Relaxed structures from a DFT study of one Ru atom on free-standing monolayer 1H-MoTe2 with one Te vacancy in the upper face

They can include metastable forms and reference structures, such as a clean host or a free molecule. Learned potentials proposed many of the starting structures, and made any amorphous part.

A slab (Mo21RuTe41), relaxed in r2SCAN+rVV10:
63
Lattice="15.928 3.0653 0 -10.6187 12.2614 0 0 0 18" pbc="T T F"
Ru 5.305 13.197 6.546
Te 0.001 0.215 7.453
Te 3.32 12.14 7.625
Te 7.29 12.144 7.625
Te -1.809 3.055 7.811
Te 1.808 3.056 7.813
Te 12.393 3.113 7.754
Te -3.536 6.123 7.844
Te -0.006 6.116 7.836
Te 10.609 6.141 7.849
Te 1.748 9.148 7.833
Te -5.25 9.2 7.818
Te -1.765 9.186 7.842
Te 5.306 9.176 7.796
Te 8.866 9.16 7.84
Te -7.085 12.31 7.752
Te -3.552 12.272 7.846
Te -0.066 12.266 7.819
Te 5.325 3.081 7.855
Te 8.85 3.082 7.862
Te 3.539 6.119 7.857
Te 7.079 6.131 7.873
Mo 5.3 13.457 9.286
Mo 1.648 0.913 9.487
Mo 14.282 3.979 9.486
Mo -7.075 10.286 9.533
Mo 1.759 13.349 9.535
Mo 5.274 1.03 9.623
Mo -0.003 4.033 9.588
Mo 3.545 4.069 9.645
Mo 10.658 4.102 9.626
Mo -1.767 7.139 9.642
Mo 1.76 7.129 9.647
Mo 12.383 7.138 9.64
Mo -5.311 7.158 9.627
Mo 5.297 7.168 9.645
Mo -3.529 10.225 9.64
Mo 0.006 10.22 9.622
Mo 3.561 10.208 9.579
Mo 7.048 10.214 9.583
Mo -1.788 13.294 9.646
Mo 7.084 4.09 9.667
Mo 8.854 7.152 9.663
Te 3.654 12.421 11.213
Te 6.949 12.429 11.209
Te -1.714 2.924 11.359
Te 1.711 2.921 11.358
Te 8.889 3.073 11.441
Te 12.524 3.065 11.356
Te -3.542 6.123 11.432
Te -0.005 6.068 11.419
Te 3.527 6.115 11.445
Te -5.36 9.23 11.39
Te -1.758 9.197 11.43
Te 1.793 9.22 11.409
Te 5.302 9.242 11.414
Te 8.82 9.246 11.419
Te -7.212 12.26 11.358
Te -3.569 12.269 11.434
Te 0.047 12.291 11.39
Te 5.3 3.049 11.451
Te 7.068 6.146 11.454
Te 10.634 6.124 11.452

A slab (Mo21RuTe41), relaxed in r2SCAN+rVV10:
63
Lattice="15.928 3.0653 0 -10.6187 12.2614 0 0 0 18" pbc="T T F"
Ru 0.005 2.226 6.284
Te -0.002 0.044 7.827
Te -1.708 2.991 8.107
Te 1.707 2.982 8.113
Te 5.316 3.065 8.093
Te 8.866 3.073 8.103
Te 12.44 3.11 8.077
Te -3.533 6.119 8.101
Te 0.001 6.102 8.101
Te 3.527 6.115 8.111
Te 7.072 6.129 8.113
Te 10.61 6.135 8.093
Te -5.316 9.197 8.076
Te -1.769 9.186 8.101
Te 1.773 9.187 8.102
Te 5.302 9.188 8.094
Te 8.837 9.2 8.098
Te -7.128 12.301 8.071
Te -3.552 12.268 8.098
Te 0.003 12.264 8.079
Te 3.569 12.268 8.05
Te 7.04 12.271 8.054
Mo 1.603 0.866 9.834
Mo 14.329 3.945 9.834
Mo -7.115 10.244 9.837
Mo 1.804 13.31 9.838
Mo 5.3 13.47 9.761
Mo 5.277 1.03 9.883
Mo -0.001 4.077 9.924
Mo 3.543 4.051 9.886
Mo 7.084 4.077 9.9
Mo 10.652 4.101 9.886
Mo -1.758 7.135 9.897
Mo 1.756 7.139 9.904
Mo 12.384 7.123 9.881
Mo -5.315 7.157 9.884
Mo 5.295 7.152 9.903
Mo 8.847 7.158 9.899
Mo -3.555 10.218 9.882
Mo 0.006 10.226 9.886
Mo 3.554 10.239 9.877
Mo 7.055 10.239 9.878
Mo -1.761 13.285 9.887
Te 3.614 12.381 11.619
Te 6.993 12.383 11.612
Te -1.73 2.936 11.655
Te 1.726 2.923 11.65
Te 5.302 3.052 11.695
Te 8.882 3.063 11.684
Te 12.501 3.057 11.651
Te -3.54 6.109 11.676
Te -0.003 6.119 11.716
Te 3.523 6.096 11.69
Te 7.075 6.13 11.693
Te 10.628 6.132 11.694
Te -5.353 9.215 11.659
Te -1.775 9.2 11.676
Te 1.782 9.216 11.68
Te 5.301 9.215 11.688
Te 8.831 9.227 11.681
Te -7.185 12.245 11.655
Te -3.556 12.264 11.673
Te 0.04 12.284 11.661

A slab (Mo21RuTe41), relaxed in r2SCAN+rVV10:
63
Lattice="15.928 3.0653 0 -10.6187 12.2614 0 0 0 18" pbc="T T F"
Te -1.775 3.212 7.076
Te 7.2 12.177 7.075
Te 5.264 15.298 7.145
Te 3.532 12.266 7.249
Te 1.746 3.005 7.286
Te 5.289 3.05 7.317
Te 8.865 3.082 7.33
Te 12.386 3.064 7.253
Te 3.535 6.104 7.3
Te 7.075 6.108 7.293
Te 10.63 6.134 7.26
Te -3.516 6.184 7.252
Te 0.029 6.167 7.276
Te -5.268 9.225 7.27
Te -1.731 9.246 7.294
Te 1.805 9.223 7.314
Te 5.315 9.176 7.266
Te 8.884 9.17 7.255
Te -7.139 12.275 7.286
Te -3.538 12.293 7.313
Te 0.027 12.296 7.323
Mo 14.148 4.301 8.912
Mo 5.485 13.162 8.91
Mo 1.609 0.927 9.043
Mo -3.517 4.113 9.02
Mo -0.042 4.079 9.026
Mo -7.111 10.189 9.024
Mo 7.101 10.217 9.019
Mo 3.498 4.056 9.093
Mo 7.069 4.084 9.108
Mo 10.683 4.129 9.083
Mo 5.313 7.143 9.084
Mo 8.867 7.142 9.068
Mo -5.291 7.168 9.051
Mo -1.748 7.186 9.066
Mo 1.794 7.166 9.092
Mo -3.516 10.244 9.09
Mo 0.034 10.258 9.11
Mo 3.611 10.257 9.077
Mo -5.35 13.265 9.099
Mo -1.751 13.296 9.119
Mo 1.798 13.305 9.137
Ru 4.578 14.901 10.174
Te 1.664 2.959 10.843
Te -3.524 6.145 10.841
Te 0.008 6.119 10.847
Te -5.321 9.214 10.841
Te 8.863 9.208 10.839
Te -7.224 12.221 10.845
Te 7.103 12.258 10.849
Te 5.272 3.046 10.893
Te -1.755 3.089 10.853
Te 8.887 3.101 10.885
Te 12.493 3.12 10.916
Te 3.535 6.107 10.887
Te 7.09 6.136 10.883
Te 10.663 6.175 10.862
Te -1.749 9.211 10.887
Te 1.829 9.227 10.878
Te 5.361 9.201 10.86
Te -3.561 12.274 10.898
Te 0.015 12.283 10.925
Te 3.635 12.327 10.916

A slab (Mo21RuTe41, net moment 2 μB), relaxed in r2SCAN+rVV10:
63
Lattice="15.928 3.0653 0 -10.6187 12.2614 0 0 0 18" pbc="T T F"
Te -10.454 12.108 7.018
Te 7.23 12.104 7.047
Te -6.945 12.176 7.078
Te -0.008 6.241 7.217
Te -5.235 9.139 7.215
Te -0.104 12.223 7.196
Te -1.846 3.124 7.291
Te 5.21 3.052 7.291
Te 8.785 3.058 7.312
Te -3.526 6.128 7.289
Te 3.476 6.103 7.343
Te 7.001 6.1 7.333
Te 10.552 6.141 7.261
Te 8.845 9.135 7.288
Te -1.764 9.206 7.292
Te 1.773 9.23 7.321
Te 5.267 9.184 7.291
Te -3.55 12.272 7.284
Te 3.523 12.316 7.311
Te 1.634 2.988 7.38
Te 12.369 3.109 7.407
Mo 1.941 0.659 8.915
Mo 5.693 13.215 8.861
Mo -7.051 10.162 8.957
Mo 7.067 10.235 9.038
Mo -0.477 1.651 9.063
Mo 3.461 4.028 9.111
Mo 6.978 4.028 9.108
Mo 10.507 4.18 9.093
Mo -0.136 4.347 9.085
Mo 8.809 7.118 9.097
Mo -5.305 7.152 9.055
Mo -1.746 7.172 9.093
Mo 1.713 7.174 9.117
Mo 5.248 7.167 9.119
Mo 12.256 7.164 9.093
Mo -3.559 10.219 9.06
Mo -0.015 10.271 9.091
Mo 3.553 10.272 9.08
Mo -5.382 13.249 9.056
Mo -1.777 13.244 9.092
Mo 1.512 13.209 9.055
Ru 3.707 14.859 9.065
Te 1.562 2.798 10.739
Te 3.679 12.561 10.71
Te 12.385 3.106 10.781
Te -5.319 9.18 10.832
Te 8.823 9.199 10.844
Te 5.207 3.002 10.901
Te 8.8 3.048 10.886
Te -1.849 3.091 10.894
Te -3.558 6.147 10.87
Te 3.468 6.092 10.901
Te 7.015 6.102 10.889
Te 10.552 6.148 10.931
Te -1.792 9.222 10.871
Te 1.782 9.271 10.883
Te 5.3 9.252 10.881
Te -7.107 12.116 10.878
Te -3.592 12.255 10.858
Te 7.158 12.283 10.853
Te -0.025 6.221 10.982
Te -0.071 12.244 10.967

A slab (Mo21RuTe41), relaxed in r2SCAN+rVV10:
63
Lattice="15.928 3.0653 0 -10.6187 12.2614 0 0 0 18" pbc="T T F"
Te -0.006 0.071 7.146
Te 12.252 3.019 7.075
Te -6.952 12.209 7.076
Te -1.765 3.087 7.248
Te 1.766 3.085 7.253
Te 5.303 3.07 7.259
Te 8.805 3.064 7.254
Te -3.537 6.104 7.314
Te 0.014 6.107 7.323
Te 3.543 6.125 7.33
Te 7.058 6.162 7.293
Te 10.594 6.152 7.266
Te -5.296 9.169 7.276
Te -1.749 9.154 7.294
Te 1.793 9.195 7.314
Te 5.302 9.238 7.318
Te 8.824 9.23 7.299
Te -3.508 12.23 7.252
Te 0.001 12.227 7.27
Te 3.578 12.323 7.288
Te 7.035 12.329 7.287
Mo 1.957 0.941 8.912
Mo 13.962 4.013 8.91
Mo 10.603 4.085 9.018
Mo -7.067 10.274 9.026
Mo -5.301 13.267 9.02
Mo 1.756 13.341 9.024
Mo 5.304 13.488 9.045
Mo 3.541 4.027 9.083
Mo 0.001 4.069 9.136
Mo 7.058 4.093 9.068
Mo -5.314 7.141 9.092
Mo -1.755 7.119 9.11
Mo 1.768 7.146 9.12
Mo 12.383 7.088 9.076
Mo 5.308 7.18 9.108
Mo 8.836 7.171 9.083
Mo -3.525 10.198 9.066
Mo 0.008 10.201 9.091
Mo 3.54 10.278 9.1
Mo 7.07 10.285 9.094
Mo -1.769 13.276 9.05
Ru -0.006 0.867 10.173
Te 8.849 3.064 10.838
Te 12.37 3.063 10.849
Te -5.326 9.211 10.847
Te -3.538 12.257 10.841
Te 0.017 12.279 10.841
Te 3.574 12.424 10.846
Te 7.037 12.423 10.843
Te -1.764 2.967 10.916
Te 1.762 2.965 10.916
Te 5.322 3.022 10.861
Te -3.545 6.08 10.878
Te 0.008 6.124 10.925
Te 3.548 6.096 10.886
Te 7.075 6.135 10.883
Te 10.594 6.1 10.859
Te -1.771 9.187 10.887
Te 1.787 9.224 10.898
Te 8.828 9.228 10.887
Te 5.307 9.255 10.894
Te -7.069 12.253 10.853

A slab (Mo21RuTe41), relaxed in r2SCAN+rVV10:
63
Lattice="15.928 3.0653 0 -10.6187 12.2614 0 0 0 18" pbc="T T F"
Te 15.926 3.064 7.146
Te -1.78 3.078 7.167
Te 1.779 3.076 7.167
Te 8.845 3.067 7.238
Te 12.373 3.071 7.167
Te -3.543 6.135 7.234
Te 3.54 6.133 7.238
Te 7.077 6.131 7.246
Te -1.772 9.197 7.237
Te 1.765 9.194 7.234
Te 8.847 9.193 7.238
Te 3.531 12.248 7.165
Te 7.081 12.248 7.167
Te -7.065 12.264 7.166
Te -3.538 12.261 7.235
Te 5.308 3.063 7.272
Te -0.003 6.13 7.269
Te 10.619 6.132 7.272
Te -5.313 9.199 7.27
Te 5.305 9.199 7.273
Te 0.001 12.263 7.27
Mo 1.789 1.032 8.955
Mo -0.001 4.023 9.008
Mo -3.501 4.096 9.03
Mo 3.499 4.091 9.03
Mo 7.099 4.097 9.048
Mo 10.634 4.052 9.031
Mo 14.137 4.1 8.957
Mo -5.313 7.126 9.043
Mo 5.305 7.13 9.048
Mo -1.797 7.162 9.043
Mo 1.792 7.165 9.042
Mo 8.828 7.166 9.048
Mo -3.521 10.236 9.043
Mo 0.003 10.192 9.043
Mo -7.139 10.251 9.008
Mo 3.51 10.251 9.03
Mo 7.101 10.251 9.031
Mo -5.325 13.245 9.03
Mo -1.794 13.299 9.043
Mo 1.826 13.319 9.008
Mo 5.305 13.258 8.954
Ru 0 0 10.372
Te -1.738 3.005 10.826
Te 1.735 3.002 10.825
Te 5.295 3.056 10.808
Te 8.863 3.067 10.848
Te 12.459 3.07 10.827
Te -3.539 6.121 10.847
Te -0.001 6.1 10.797
Te 3.531 6.117 10.848
Te 10.632 6.126 10.808
Te -5.34 9.212 10.797
Te -1.772 9.196 10.849
Te 1.776 9.204 10.847
Te 5.305 9.214 10.807
Te 8.838 9.21 10.848
Te -7.151 12.263 10.827
Te -3.552 12.265 10.847
Te 0.027 12.279 10.797
Te 3.573 12.322 10.827
Te 7.038 12.322 10.826
Te 7.077 6.132 10.854

A slab (Mo21RuTe41, net moment 4 μB), relaxed in r2SCAN+rVV10:
63
Lattice="15.928 3.0653 0 -10.6187 12.2614 0 0 0 18" pbc="T T F"
Te 12.185 2.988 7.088
Te -6.984 12.186 7.1
Te 8.74 3.036 7.234
Te 1.778 3.13 7.18
Te -3.523 12.203 7.22
Te -0.112 0.14 7.349
Te 5.262 3.046 7.286
Te -1.766 3.057 7.264
Te -3.555 6.094 7.267
Te -0.001 6.137 7.279
Te 3.524 6.133 7.315
Te 7.028 6.144 7.273
Te 10.566 6.125 7.267
Te -1.77 9.146 7.28
Te -5.319 9.154 7.28
Te 1.777 9.201 7.288
Te 5.279 9.224 7.318
Te 8.806 9.206 7.288
Te -0.03 12.218 7.275
Te 3.548 12.31 7.273
Te 7.024 12.302 7.257
Mo 1.96 1.052 8.904
Ru 13.728 4.048 8.871
Mo 10.549 4.011 9.005
Mo 12.381 7.108 9.043
Mo -7.114 10.239 9.026
Mo -5.288 13.201 9.014
Mo -1.821 13.262 9.043
Mo 1.741 13.333 9.028
Mo 0.058 4.099 9.069
Mo 3.476 4.052 9.078
Mo 7.037 4.092 9.061
Mo -5.318 7.106 9.074
Mo -1.788 7.099 9.081
Mo 8.796 7.149 9.068
Mo 1.75 7.167 9.097
Mo 5.291 7.159 9.099
Mo -3.534 10.199 9.055
Mo -0.007 10.181 9.077
Mo 3.507 10.274 9.092
Mo 7.058 10.27 9.082
Mo 5.301 13.395 9.072
Mo -0.077 0.648 10.164
Te -1.732 2.914 10.78
Te 5.281 3.004 10.823
Te 8.796 3.039 10.844
Te 12.326 3.053 10.828
Te 10.584 6.082 10.812
Te -5.339 9.186 10.824
Te -7.092 12.243 10.825
Te -0.022 12.26 10.825
Te 1.727 2.962 10.912
Te -3.556 6.062 10.871
Te -0.008 6.115 10.889
Te 3.515 6.107 10.878
Te 7.05 6.121 10.883
Te -1.789 9.161 10.864
Te 1.766 9.217 10.895
Te 5.288 9.239 10.875
Te 8.816 9.2 10.87
Te -3.553 12.226 10.857
Te 3.547 12.391 10.868
Te 7.037 12.373 10.872
